Relaxed point defects in SrGaPO (R3m)

Each is one defect in a periodic cell, named by the atoms that it adds and removes. Nearby atoms may have rearranged, and its site needn't be the most stable one. Unless it was free, the lattice is the bulk crystal's, which may come from another functional.

Sr in place of one P atom (Ga12O12P11Sr13, charge +4, atomic moments summing to 0.4 μB), loosely relaxed in r2SCAN+rVV10:
48
Lattice="-7.8043 2.2529 -5.963 -1.9511 -7.8852 -5.963 -9.7554 1.1265 5.963" pbc="T T T"
Sr -9.357 -5.403 -11.017
O -9.736 -3.516 -9.429
Sr -5.886 -5.624 -8.331
Sr -7.812 -2.289 -8.33
Sr -9.754 -5.633 -7.954
P -15.565 -4.494 -6.023
P -3.995 -4.502 -5.997
P -13.697 -1.153 -5.959
P -9.802 -1.222 -6.016
P -5.896 -1.212 -5.997
P -11.722 -4.526 -5.877
P -7.819 -4.517 -5.847
Ga -10.03 0.968 -5.284
Ga -13.625 -5.68 -5.085
Ga -11.754 -2.256 -5.09
Ga -5.901 -5.689 -5.039
Ga -7.876 -2.269 -5.039
Ga -15.597 -2.249 -5.05
Ga -9.793 -5.651 -4.929
O -9.385 1.341 -3.566
O -5.962 1.211 -3.469
O -3.998 -2.307 -3.276
O -11.674 -2.167 -3.251
O -13.567 1.108 -3.252
O -5.859 -5.685 -3.205
O -13.734 -5.637 -3.236
O -15.644 -2.275 -3.216
O -7.852 -2.236 -3.205
O -9.834 -5.678 -3.09
Sr -11.776 -4.41 -2.517
Sr -9.734 -1.008 -2.49
Sr -11.595 2.209 -2.489
Sr -3.951 -4.553 -2.379
Sr -7.818 -4.516 -2.433
Sr -13.658 -1.129 -2.439
Sr -5.921 -1.147 -2.379
P -9.722 -3.351 -0.059
P -4.009 0.006 -0.053
P -11.753 -0.028 0.003
P -7.829 -0.002 0.089
Ga -13.703 -1.154 0.843
Ga -11.735 -3.602 0.934
Ga -5.878 -1.171 0.871
Ga -9.78 -1.076 0.879
Ga -14.84 1.776 0.932
O -9.797 -1.194 2.728
Sr -7.754 -0.109 3.443
Sr -11.78 -0.044 3.454

Sr in place of one Ga atom (Ga11O12P12Sr13, charge -1), loosely relaxed in r2SCAN+rVV10:
48
Lattice="-7.8043 2.2529 -5.963 -1.9511 -7.8852 -5.963 -9.7554 1.1265 5.963" pbc="T T T"
O -9.758 -3.387 -9.124
Sr -9.807 -5.665 -8.37
P -11.969 -4.416 -6.187
P -7.516 -4.34 -6.237
P -3.838 -4.501 -5.895
P -9.753 -1.164 -5.946
P -13.619 -1.106 -5.919
P -5.814 -1.078 -5.895
P -15.637 -4.503 -5.844
P -7.865 2.216 -5.838
Ga -13.662 -5.623 -5.103
Ga -5.839 -5.569 -5.146
Ga -11.737 -2.318 -5.126
Ga -7.741 -2.273 -5.146
Ga -9.829 1.082 -5.073
Ga -15.561 -2.227 -5.049
Sr -9.68 -5.59 -4.92
O -5.93 -5.58 -3.291
O -11.714 -2.348 -3.261
O -7.796 -2.348 -3.291
O -13.743 1.165 -3.262
O -13.579 -5.642 -3.239
O -15.529 -2.208 -3.206
O -3.867 -2.236 -3.227
O -9.839 1.077 -3.216
O -5.859 1.124 -3.162
O -9.734 -5.622 -2.691
Sr -15.565 -4.493 -2.467
Sr -9.749 -1.2 -2.473
Sr -17.525 -1.098 -2.467
Sr -11.766 2.293 -2.472
Sr -3.93 -4.501 -2.441
Sr -5.86 -1.157 -2.441
Sr -13.597 -1.093 -2.417
Sr -11.734 -4.506 -2.193
Sr -7.75 -4.476 -2.18
P -7.857 -0.274 -0.226
P -11.7 0 0.008
P -3.932 0.019 0.017
P -9.766 -3.409 0.117
Ga -5.925 -1.122 0.836
Ga -13.62 -1.108 0.877
Ga -9.745 -1.14 0.861
Ga -11.696 -4.531 0.953
Ga -15.624 2.269 0.953
O -9.721 -1.057 2.725
Sr -11.687 0.008 3.573
Sr -7.816 -0.027 3.772

Ga in place of one O atom (Ga13O11P12Sr12, charge +1), loosely relaxed in r2SCAN+rVV10:
48
Lattice="-7.8043 2.2529 -5.963 -1.9511 -7.8852 -5.963 -9.7554 1.1265 5.963" pbc="T T T"
O -9.766 -3.432 -9.174
Sr -7.84 -2.28 -8.36
Sr -9.769 -5.662 -8.266
Sr -5.856 -5.61 -8.332
P -7.813 2.227 -5.951
P -15.603 -4.487 -5.945
P -11.691 -4.533 -5.914
P -7.812 -4.506 -5.9
P -3.918 -4.517 -5.909
P -9.753 -1.172 -5.89
Ga -13.664 -5.647 -5.066
Ga -15.653 -2.257 -5.065
Ga -11.891 -2.191 -5.09
Ga -7.613 -2.168 -5.094
Ga -9.751 1.111 -5.06
Ga -5.854 -5.641 -5.035
Ga -9.784 -6.088 -4.829
Ga -9.748 -3.667 -4.417
O -13.68 -5.631 -3.211
O -5.835 -5.64 -3.183
O -3.837 -2.27 -3.213
O -15.638 -2.244 -3.215
O -11.881 -2.2 -3.231
O -7.623 -2.199 -3.239
O -13.693 1.15 -3.23
O -9.74 1.102 -3.211
O -5.85 1.182 -3.206
Sr -9.753 -1.188 -2.467
Sr -3.877 -4.516 -2.39
Sr -5.744 -1.069 -2.388
Sr -11.701 2.226 -2.407
Sr -7.707 -4.451 -2.345
Sr -11.812 -4.44 -2.335
Sr -13.733 -1.078 -2.344
P -7.831 -0.168 -0.117
P -9.802 -3.438 0.011
P -5.933 -3.35 -0.002
P -11.675 -0.012 0.026
P -15.506 0.063 0.031
P -3.905 -0.007 0.062
Ga -11.732 -4.556 0.903
Ga -9.762 -1.196 0.858
Ga -13.588 -1.141 0.9
Ga -5.862 -1.126 0.881
Ga -15.599 2.316 0.914
O -9.711 -1.157 2.718
Sr -11.659 -0.001 3.557
Sr -7.808 -0.095 3.666

Ga in place of one O atom (Ga13O11P12Sr12, charge +3), loosely relaxed in r2SCAN+rVV10:
48
Lattice="-7.8043 2.2529 -5.963 -1.9511 -7.8852 -5.963 -9.7554 1.1265 5.963" pbc="T T T"
O -9.711 -3.388 -9.209
Sr -5.897 -5.689 -8.387
Sr -9.741 -5.61 -8.417
P -11.791 -4.51 -6.022
P -7.737 -4.524 -6.038
P -7.814 2.22 -5.953
P -15.638 -4.518 -5.938
P -3.9 -4.527 -5.931
P -9.744 -1.241 -5.922
Ga -9.758 -5.484 -5.196
Ga -7.657 -2.266 -5.221
Ga -11.825 -2.245 -5.23
Ga -13.699 -5.667 -5.084
Ga -5.829 -5.689 -5.105
Ga -9.759 1.069 -5.073
Ga -15.621 -2.287 -5.028
Ga -9.746 -3.316 -3.949
O -5.853 -5.654 -3.254
O -11.408 -2.37 -3.306
O -8.064 -2.379 -3.303
O -13.677 -5.669 -3.235
O -15.522 -2.293 -3.193
O -3.985 -2.265 -3.228
O -13.652 1.074 -3.167
O -9.74 1.119 -3.227
O -5.893 1.057 -3.236
Sr -3.858 -4.534 -2.501
Sr -17.508 -1.172 -2.457
Sr -13.558 -1.187 -2.422
Sr -5.902 -1.155 -2.406
Sr -2.018 -1.164 -2.388
Sr -11.696 2.242 -2.415
Sr -11.895 -4.571 -2.221
Sr -7.604 -4.557 -2.195
Sr -9.725 -0.928 -2.109
P -9.726 -3.375 0.047
P -3.904 -0.052 0.024
P -15.559 0.008 -0.001
P -5.908 -3.328 0.064
P -11.727 -0.027 0.066
P -7.815 0.093 0.247
Ga -11.684 -4.524 0.882
Ga -13.663 -1.159 0.886
Ga -5.83 -1.085 0.947
Ga -15.632 2.249 0.882
Ga -9.803 -1.129 0.99
O -9.781 -1.136 2.827
Sr -7.803 -0.11 3.602

Ga in place of one O atom (Ga13O11P12Sr12, charge +5), loosely relaxed in r2SCAN+rVV10:
48
Lattice="-7.8043 2.2529 -5.963 -1.9511 -7.8852 -5.963 -9.7554 1.1265 5.963" pbc="T T T"
O -9.72 -3.398 -9.202
Sr -9.746 -5.642 -8.539
Sr -5.894 -5.675 -8.297
P -15.606 -4.501 -5.959
P -9.76 -1.156 -6.003
P -7.796 2.219 -5.951
P -3.913 -4.524 -5.911
P -11.696 -4.497 -5.78
P -7.818 -4.528 -5.745
Ga -9.764 -5.731 -5.402
Ga -11.919 -2.095 -5.242
Ga -7.58 -2.112 -5.217
Ga -9.753 1.127 -5.061
Ga -13.749 -5.683 -5.014
Ga -5.761 -5.726 -4.995
Ga -15.668 -2.311 -5.007
Ga -9.754 -3.068 -4.459
O -11.326 -2.413 -3.395
O -8.173 -2.407 -3.384
O -5.814 -5.677 -3.155
O -13.702 -5.63 -3.181
O -15.548 -2.303 -3.176
O -3.978 -2.256 -3.207
O -13.632 1.054 -3.152
O -9.763 1.088 -3.222
O -5.848 1.072 -3.235
Sr -3.833 -4.51 -2.481
Sr -17.532 -1.177 -2.454
Sr -13.584 -1.206 -2.403
Sr -5.885 -1.137 -2.401
Sr -1.999 -1.146 -2.395
Sr -11.699 2.205 -2.34
Sr -11.876 -4.539 -2.235
Sr -7.636 -4.541 -2.247
Sr -9.754 -0.986 -2.118
P -9.757 -3.417 0.029
P -5.994 -3.304 0.043
P -15.484 0.037 -0.012
P -3.907 -0.03 0.037
P -11.712 -0.018 0.083
P -7.807 -0.079 0.202
Ga -11.699 -4.538 0.888
Ga -13.628 -1.167 0.918
Ga -15.587 2.287 0.889
Ga -9.843 -1.199 0.987
Ga -5.779 -1.099 0.975
O -9.778 -1.163 2.816
Sr -7.803 -0.158 3.608

Ga in place of one O atom (Ga13O11P12Sr12, charge -1), loosely relaxed in r2SCAN+rVV10:
48
Lattice="-7.8043 2.2529 -5.963 -1.9511 -7.8852 -5.963 -9.7554 1.1265 5.963" pbc="T T T"
O -9.697 -3.452 -9.156
Sr -5.966 -5.581 -8.292
Sr -7.794 -2.318 -8.262
Sr -9.815 -5.627 -8.096
P -11.866 -4.483 -5.993
P -15.754 -4.443 -5.982
P -7.641 -4.471 -5.909
P -13.64 -1.087 -5.908
P -9.751 -1.14 -5.866
P -5.872 -1.107 -5.876
Ga -13.823 -5.518 -5.131
Ga -5.687 -5.549 -5.063
Ga -11.721 -2.271 -5.07
Ga -15.614 -2.191 -5.081
Ga -9.726 1.148 -5.07
Ga -7.801 -2.251 -5.025
Ga -11.022 -6.236 -4.577
Ga -8.535 -6.225 -4.546
O -13.839 -5.456 -3.262
O -5.664 -5.477 -3.203
O -11.701 -2.278 -3.21
O -15.616 -2.242 -3.228
O -7.772 -2.22 -3.166
O -3.844 -2.17 -3.204
O -13.653 0.979 -3.178
O -9.754 1.181 -3.206
O -5.951 1.179 -3.191
Sr -11.779 2.353 -2.493
Sr -3.751 -4.416 -2.36
Sr -9.767 -1.094 -2.415
Sr -5.814 -1.078 -2.374
Sr -11.824 -4.474 -2.335
Sr -7.651 -4.441 -2.326
Sr -13.649 -1.192 -2.341
P -9.753 -3.369 -0.009
P -7.814 -0.056 -0.005
P -0.018 0 -0.009
P -11.776 0.063 0.024
P -13.525 -3.345 0.061
P -3.824 0.043 0.05
Ga -11.63 -4.536 0.915
Ga -13.652 -1.071 0.898
Ga -9.832 -1.104 0.905
Ga -5.8 -1.054 0.939
Ga -15.678 2.302 0.915
O -9.775 -1.301 2.754
Sr -11.597 0.137 3.439
Sr -7.812 -0.138 3.61

Ga in place of one O atom (Ga13O11P12Sr12, charge -3), loosely relaxed in r2SCAN+rVV10:
48
Lattice="-7.8043 2.2529 -5.963 -1.9511 -7.8852 -5.963 -9.7554 1.1265 5.963" pbc="T T T"
O -9.742 -3.433 -9.211
Sr -9.831 -5.675 -8.3
Sr -5.95 -5.585 -8.345
Sr -7.814 -2.365 -8.341
P -15.62 -4.528 -5.991
P -11.735 -4.481 -6.026
P -7.797 -4.501 -6.017
P -9.717 -1.115 -5.959
P -3.917 -4.45 -5.86
P -5.808 -1.168 -5.859
P -7.862 2.22 -5.892
Ga -15.603 -2.246 -5.178
Ga -11.683 -2.25 -5.178
Ga -13.67 -5.567 -5.081
Ga -5.882 -5.602 -5.107
Ga -7.789 -2.292 -5.103
Ga -9.76 1.124 -5.022
Ga -9.763 -5.614 -4.872
O -5.755 -5.591 -3.259
O -15.58 -2.233 -3.305
O -7.72 -2.191 -3.254
O -11.744 -2.096 -3.333
O -13.529 0.995 -3.333
O -13.834 -5.573 -3.228
O -3.763 -2.176 -3.179
O -9.851 1.074 -3.158
O -5.893 1.164 -3.248
Ga -10.012 -5.801 -2.572
Sr -3.83 -4.462 -2.429
Sr -7.628 -4.408 -2.355
Sr -9.732 -1.209 -2.407
Sr -13.656 -1.139 -2.377
Sr -5.777 -1.087 -2.43
Sr -11.773 2.316 -2.407
Sr -12.101 -4.191 -2.332
Sr -15.524 1.73 -2.343
P -5.827 -3.367 -0.054
P -7.794 -0.031 -0.052
P -9.781 -3.385 -0.039
P -11.664 0.023 0.026
P -3.874 0.023 0
Ga -11.689 -4.53 0.847
Ga -5.839 -1.11 0.786
Ga -15.621 2.283 0.846
Ga -9.704 -1.174 0.876
Ga -13.562 -1.074 0.928
O -9.793 -1.319 2.73
Sr -11.495 0.118 3.562

Ga in place of one O atom (Ga13O11P12Sr12, charge +2, atomic moments summing to 0.5 μB), loosely relaxed in r2SCAN+rVV10:
48
Lattice="-7.8043 2.2529 -5.963 -1.9511 -7.8852 -5.963 -9.7554 1.1265 5.963" pbc="T T T"
O -9.755 -3.416 -9.183
Sr -9.753 -5.653 -8.359
Sr -7.823 -2.288 -8.357
Sr -5.859 -5.629 -8.344
P -15.601 -4.493 -5.957
P -7.811 2.215 -5.95
P -11.703 -4.533 -5.932
P -7.795 -4.533 -5.912
P -3.918 -4.518 -5.909
P -9.758 -1.223 -5.854
Ga -9.741 -5.893 -5.084
Ga -13.676 -5.662 -5.062
Ga -15.661 -2.271 -5.055
Ga -11.928 -2.193 -5.104
Ga -7.595 -2.177 -5.085
Ga -5.829 -5.666 -5.038
Ga -9.748 1.091 -5.047
Ga -9.779 -3.528 -4.365
O -13.672 -5.644 -3.212
O -5.839 -5.648 -3.19
O -15.624 -2.258 -3.211
O -3.872 -2.267 -3.214
O -11.822 -2.239 -3.242
O -7.682 -2.209 -3.228
O -13.673 1.135 -3.206
O -9.742 1.094 -3.201
O -5.841 1.15 -3.228
Sr -3.873 -4.518 -2.414
Sr -9.761 -1.145 -2.379
Sr -5.764 -1.077 -2.375
Sr -11.694 2.229 -2.388
Sr -11.844 -4.454 -2.29
Sr -7.685 -4.454 -2.322
Sr -13.71 -1.102 -2.35
P -9.792 -3.431 0.017
P -5.95 -3.341 0.001
P -7.816 -0.144 0.008
P -15.515 0.048 0.004
P -11.685 -0.018 0.034
P -3.89 -0.026 0.058
Ga -11.727 -4.551 0.898
Ga -9.797 -1.201 0.901
Ga -13.606 -1.144 0.902
Ga -5.82 -1.129 0.912
Ga -15.591 2.299 0.89
O -9.738 -1.158 2.753
Sr -7.81 -0.073 3.594
Sr -11.69 -0.01 3.572

Ga in place of one O atom (Ga13O11P12Sr12, charge +4, atomic moments summing to 0.5 μB), loosely relaxed in r2SCAN+rVV10:
48
Lattice="-7.8043 2.2529 -5.963 -1.9511 -7.8852 -5.963 -9.7554 1.1265 5.963" pbc="T T T"
O -9.722 -3.404 -9.199
Sr -5.875 -5.684 -8.351
Sr -9.742 -5.632 -8.438
P -15.627 -4.51 -5.948
P -11.779 -4.501 -5.935
P -7.742 -4.534 -5.921
P -3.896 -4.527 -5.926
P -9.75 -1.242 -5.938
P -7.808 2.209 -5.946
Ga -9.767 -5.556 -5.227
Ga -11.923 -2.187 -5.243
Ga -7.573 -2.223 -5.225
Ga -13.727 -5.68 -5.056
Ga -5.778 -5.717 -5.061
Ga -9.753 1.078 -5.051
Ga -15.652 -2.299 -5.024
Ga -9.758 -3.14 -4.263
O -11.399 -2.379 -3.357
O -8.1 -2.39 -3.35
O -13.667 -5.651 -3.214
O -5.841 -5.665 -3.214
O -15.537 -2.298 -3.189
O -3.973 -2.26 -3.212
O -13.649 1.063 -3.164
O -9.745 1.097 -3.208
O -5.866 1.071 -3.221
Sr -3.854 -4.523 -2.495
Sr -17.524 -1.178 -2.46
Sr -13.576 -1.196 -2.408
Sr -2.002 -1.151 -2.384
Sr -5.89 -1.147 -2.405
Sr -11.704 2.221 -2.387
Sr -11.857 -4.55 -2.241
Sr -7.649 -4.552 -2.248
Sr -9.737 -0.969 -2.107
P -9.746 -3.391 0.044
P -5.975 -3.304 0.038
P -3.899 -0.057 0.036
P -15.507 0.031 -0.001
P -11.716 -0.027 0.074
P -7.814 0.057 0.235
Ga -11.695 -4.542 0.891
Ga -13.635 -1.166 0.906
Ga -15.612 2.273 0.899
Ga -9.815 -1.152 0.993
Ga -5.819 -1.084 0.958
O -9.779 -1.151 2.827
Sr -7.805 -0.134 3.615

Ga in place of one O atom (Ga13O11P12Sr12, charge -2, atomic moments summing to 0.4 μB), loosely relaxed in r2SCAN+rVV10:
48
Lattice="-7.8043 2.2529 -5.963 -1.9511 -7.8852 -5.963 -9.7554 1.1265 5.963" pbc="T T T"
O -9.755 -3.467 -9.225
Sr -5.919 -5.589 -8.376
Sr -7.841 -2.367 -8.369
Sr -9.835 -5.683 -8.27
P -15.609 -4.501 -5.97
P -11.758 -4.493 -5.999
P -7.8 -4.492 -5.98
P -3.898 -4.465 -5.895
P -9.734 -1.127 -5.946
P -5.81 -1.149 -5.872
Ga -15.6 -2.23 -5.15
Ga -13.692 -5.591 -5.091
Ga -5.864 -5.599 -5.121
Ga -11.692 -2.265 -5.143
Ga -7.786 -2.263 -5.108
Ga -9.764 1.126 -5.036
Ga -9.781 -5.593 -4.863
O -5.726 -5.591 -3.278
O -15.586 -2.216 -3.282
O -11.748 -2.141 -3.295
O -7.705 -2.134 -3.264
O -13.538 1.002 -3.309
O -5.902 1.202 -3.26
O -13.785 -5.617 -3.233
O -3.828 -2.215 -3.192
O -9.835 1.09 -3.176
Ga -9.803 -5.763 -2.506
Sr -3.818 -4.484 -2.414
Sr -12.027 -4.271 -2.354
Sr -7.526 -4.315 -2.365
Sr -9.739 -1.2 -2.421
Sr -13.645 -1.144 -2.37
Sr -5.782 -1.04 -2.427
Sr -15.582 1.686 -2.393
Sr -11.771 2.32 -2.424
P -9.771 -3.384 -0.023
P -5.815 -3.359 -0.025
P -11.688 0.018 0.02
P -7.818 -0.043 -0.028
P -3.889 0.026 0.004
P -0.054 -0.034 -0.005
Ga -11.687 -4.553 0.837
Ga -5.851 -1.108 0.811
Ga -15.631 2.309 0.837
Ga -9.748 -1.181 0.868
Ga -13.59 -1.092 0.913
O -9.852 -1.284 2.729
Sr -11.607 0.062 3.568

Ga in place of one P atom (Ga13O12P11Sr12, charge -2), relaxed in r2SCAN+rVV10:
48
Lattice="-7.8043 2.2529 -5.963 -1.9511 -7.8852 -5.963 -9.7554 1.1265 5.963" pbc="T T T"
O -9.721 -3.306 -9.132
Sr -9.746 -5.628 -8.483
P -11.7 -4.531 -5.959
P -7.773 -4.488 -5.95
P -15.567 -4.503 -5.943
P -3.881 -4.505 -5.912
P -9.797 -1.151 -5.909
P -13.653 -1.129 -5.937
P -5.841 -1.112 -5.912
Ga -13.652 -5.634 -5.106
Ga -9.721 -5.614 -5.132
Ga -5.83 -5.642 -5.091
Ga -15.609 -2.252 -5.1
Ga -11.709 -2.286 -5.088
Ga -7.803 -2.227 -5.093
Ga -9.706 1.157 -5.052
O -13.655 -5.63 -3.251
O -9.708 -5.608 -3.273
O -5.845 -5.631 -3.223
O -11.738 -2.272 -3.225
O -3.916 -2.262 -3.219
O -15.598 -2.248 -3.233
O -7.798 -2.249 -3.226
O -13.689 1.104 -3.228
O -9.819 1.089 -3.15
O -5.771 1.116 -3.172
Sr -15.571 -4.499 -2.387
Sr -11.688 -4.539 -2.392
Sr -7.785 -4.495 -2.401
Sr -3.883 -4.503 -2.402
Sr -17.533 -1.1 -2.387
Sr -13.66 -1.13 -2.372
Sr -9.772 -1.15 -2.413
Sr -5.841 -1.114 -2.402
Sr -11.736 2.247 -2.414
P -9.735 -3.345 0.019
P -11.729 -0.013 0.025
P -7.823 0.016 0.003
P -3.947 -0.022 0.056
Ga -11.673 -4.591 0.896
Ga -13.703 -1.154 0.877
Ga -9.755 -1.122 0.858
Ga -5.884 -1.118 0.873
Ga -15.664 2.322 0.896
O -9.75 -1.127 2.713
Sr -11.699 0.003 3.562
Sr -7.82 0.03 3.571
Ga -9.771 1.116 5.839

Ga in place of one Sr atom (Ga13O12P12Sr11, charge +1), loosely relaxed in r2SCAN+rVV10:
48
Lattice="-7.8043 2.2529 -5.963 -1.9511 -7.8852 -5.963 -9.7554 1.1265 5.963" pbc="T T T"
Ga -9.76 -5.631 -9.421
O -9.77 -3.774 -9.22
Sr -5.972 -5.625 -8.331
Sr -7.856 -2.356 -8.33
P -15.616 -4.508 -5.889
P -11.735 -4.484 -5.867
P -7.799 -4.498 -5.896
P -3.914 -4.503 -5.874
P -13.663 -1.126 -5.891
P -9.755 -1.14 -5.9
P -5.859 -1.133 -5.874
Ga -9.791 1.104 -5.173
Ga -9.764 -5.634 -5.136
Ga -13.667 -5.616 -5.01
Ga -5.878 -5.623 -5.021
Ga -7.808 -2.272 -5.017
Ga -15.602 -2.249 -5.033
Ga -11.717 -2.236 -5.021
O -9.42 1.324 -3.271
O -6.204 1.317 -3.262
O -5.836 -5.652 -3.163
O -9.767 -5.638 -3.246
O -15.615 -2.256 -3.172
O -3.95 -2.277 -3.154
O -11.647 -2.158 -3.163
O -7.813 -2.226 -3.16
O -13.549 1.133 -3.163
O -13.736 -5.603 -3.148
Sr -11.705 -4.464 -2.484
Sr -3.872 -4.576 -2.358
Sr -7.821 -4.515 -2.399
Sr -5.902 -1.056 -2.359
Sr -13.647 -1.118 -2.345
Sr -9.688 -1.013 -2.345
Sr -11.58 2.256 -2.345
P -9.762 -3.38 0.074
P -11.698 0.007 0.103
P -7.802 -0.032 0.1
P -3.909 0.009 0.063
Ga -11.712 -4.463 0.795
Ga -15.583 2.236 0.791
Ga -13.655 -1.122 0.949
Ga -5.843 -1.138 0.941
Ga -9.749 -1.138 0.953
O -9.771 -1.208 2.815
Sr -11.72 -0.007 3.526
Sr -7.77 -0.018 3.481
P -9.764 1.13 5.933

One O vacancy (Ga25O24P25Sr25, charge +2), relaxed in r2SCAN+rVV10:
99
Lattice="-9.7554 -5.6323 5.963 0 11.2646 5.963 -9.7554 5.6323 -5.963" pbc="T T T"
P -9.751 5.634 -5.9
O -11.723 4.496 -3.226
O -7.776 4.496 -3.227
O -9.75 7.914 -3.227
Sr -9.749 5.635 -2.586
P -15.605 -0.001 0.022
P -11.705 0.001 0.023
P -7.798 0.003 0.026
P -3.898 -0.001 0.023
P -17.558 3.381 0.022
P -1.947 3.383 0.023
P -15.606 6.757 0.023
P -3.902 6.756 0.023
P -13.649 10.14 0.026
P -5.855 10.138 0.024
P -11.705 13.521 0.024
P -7.799 13.518 0.023
P -13.675 3.367 0.053
P -5.829 3.366 0.052
P -9.753 10.167 0.053
P -9.754 3.372 0.175
P -11.709 6.762 0.172
P -7.796 6.765 0.184
Ga -9.753 5.633 0.6
Ga -15.637 2.235 0.892
Ga -11.764 2.22 0.909
Ga -7.744 2.224 0.908
Ga -3.868 2.236 0.891
Ga -13.713 5.596 0.907
Ga -5.794 5.594 0.909
Ga -11.698 9.077 0.907
Ga -7.807 9.082 0.91
Ga -9.752 12.429 0.892
O -9.752 -1.155 2.709
O -13.661 -1.14 2.725
O -5.842 -1.139 2.725
O -17.573 5.634 2.725
O -1.927 5.638 2.723
O -15.63 9.028 2.71
O -3.872 9.029 2.708
O -13.662 12.407 2.726
O -5.836 12.409 2.724
O -15.641 2.233 2.751
O -11.717 2.227 2.765
O -7.788 2.233 2.765
O -3.86 2.235 2.75
O -13.684 5.635 2.763
O -5.814 5.633 2.767
O -11.715 9.035 2.764
O -7.783 9.045 2.767
O -9.75 12.437 2.751
Sr -15.588 -0.019 3.565
Sr -11.707 -0.049 3.555
Sr -7.795 -0.048 3.552
Sr -3.914 -0.018 3.563
Sr -9.752 3.207 3.62
Sr -17.566 3.405 3.565
Sr -13.691 3.359 3.563
Sr -5.811 3.359 3.564
Sr -1.936 3.408 3.562
Sr -15.651 6.782 3.554
Sr -11.854 6.847 3.619
Sr -3.848 6.783 3.556
Sr -7.642 6.852 3.62
Sr -13.693 10.17 3.552
Sr -9.751 10.185 3.563
Sr -5.805 10.172 3.556
Sr -11.727 13.517 3.563
Sr -7.772 13.517 3.562
P -11.686 4.517 5.936
P -7.818 4.517 5.935
P -9.752 7.864 5.932
P -9.751 1.125 5.976
P -13.657 7.888 5.975
P -5.846 7.887 5.978
Ga -9.753 -3.356 6.838
Ga -11.7 -0.004 6.831
Ga -7.804 -0.007 6.833
Ga -13.648 3.384 6.817
Ga -9.752 3.383 6.827
Ga -5.857 3.384 6.819
Ga -15.609 6.764 6.832
Ga -11.701 6.758 6.827
Ga -7.804 6.757 6.828
Ga -3.894 6.765 6.835
Ga -17.537 10.128 6.837
Ga -13.662 10.14 6.832
Ga -9.752 10.128 6.817
Ga -5.843 10.139 6.834
Ga -1.964 10.13 6.839
O -9.75 3.393 8.678
O -11.693 6.757 8.677
O -7.81 6.756 8.678
Sr -9.749 1.148 9.52
Sr -11.687 4.517 9.528
Sr -7.813 4.517 9.53
Sr -13.636 7.88 9.52
Sr -9.75 7.872 9.531
Sr -5.864 7.879 9.519

One O vacancy (Ga25O24P25Sr25, charge +1, atomic moments summing to 0.4 μB), relaxed in r2SCAN+rVV10:
99
Lattice="-9.7554 -5.6323 5.963 0 11.2646 5.963 -9.7554 5.6323 -5.963" pbc="T T T"
P -9.754 5.633 -5.917
O -11.7 4.511 -3.208
O -7.805 4.51 -3.208
O -9.753 7.884 -3.209
Sr -9.752 5.636 -2.392
P -15.613 -0.001 0.038
P -11.708 0 0.031
P -7.801 0.002 0.033
P -3.896 -0.001 0.038
P -17.563 3.376 0.038
P -1.946 3.377 0.038
P -15.609 6.758 0.031
P -3.901 6.758 0.032
P -13.654 10.14 0.034
P -5.853 10.14 0.032
P -11.705 13.524 0.039
P -7.804 13.524 0.038
P -13.662 3.376 0.055
P -9.755 3.394 0.12
P -5.846 3.376 0.055
P -11.694 6.753 0.12
P -7.813 6.755 0.123
P -9.755 10.148 0.055
Ga -15.621 2.246 0.893
Ga -11.726 2.237 0.9
Ga -7.784 2.239 0.901
Ga -3.888 2.246 0.893
Ga -13.681 5.623 0.9
Ga -9.753 5.634 0.934
Ga -5.827 5.622 0.901
Ga -11.707 9.037 0.901
Ga -7.8 9.04 0.901
Ga -9.754 12.408 0.894
O -13.662 -1.135 2.735
O -9.754 -1.147 2.721
O -5.845 -1.135 2.735
O -17.571 5.634 2.735
O -1.935 5.636 2.735
O -15.627 9.025 2.722
O -3.879 9.026 2.722
O -13.661 12.405 2.736
O -5.843 12.406 2.735
O -15.625 2.244 2.752
O -11.709 2.236 2.759
O -7.799 2.241 2.761
O -3.88 2.245 2.751
O -13.674 5.639 2.759
O -5.831 5.638 2.761
O -11.714 9.024 2.761
O -7.788 9.03 2.761
O -9.752 12.416 2.752
Sr -15.601 -0.009 3.569
Sr -11.708 -0.031 3.56
Sr -7.799 -0.03 3.558
Sr -3.905 -0.008 3.567
Sr -9.754 3.283 3.575
Sr -17.565 3.392 3.568
Sr -13.676 3.37 3.562
Sr -5.829 3.37 3.564
Sr -1.941 3.393 3.567
Sr -15.637 6.774 3.56
Sr -11.791 6.811 3.575
Sr -7.713 6.813 3.573
Sr -3.868 6.775 3.561
Sr -13.681 10.16 3.558
Sr -9.752 10.166 3.564
Sr -5.823 10.162 3.561
Sr -11.716 13.522 3.567
Sr -7.788 13.522 3.568
P -9.754 1.128 5.98
P -11.693 4.515 5.952
P -7.816 4.515 5.952
P -13.656 7.886 5.98
P -9.755 7.87 5.951
P -5.852 7.886 5.981
Ga -11.703 -0.002 6.841
Ga -7.807 -0.004 6.841
Ga -13.65 3.384 6.828
Ga -9.755 3.382 6.83
Ga -5.859 3.384 6.829
Ga -15.609 6.764 6.841
Ga -11.705 6.759 6.83
Ga -7.805 6.759 6.83
Ga -3.899 6.764 6.842
Ga -13.662 10.138 6.841
Ga -9.754 10.13 6.828
Ga -5.848 10.138 6.841
Ga -9.755 -3.381 6.857
Ga -17.561 10.14 6.858
Ga -1.947 10.141 6.858
O -9.753 3.389 8.684
O -11.699 6.758 8.684
O -7.808 6.758 8.684
Sr -9.752 1.142 9.528
Sr -11.692 4.516 9.534
Sr -7.813 4.516 9.534
Sr -13.644 7.883 9.529
Sr -9.753 7.875 9.535
Sr -5.861 7.882 9.528
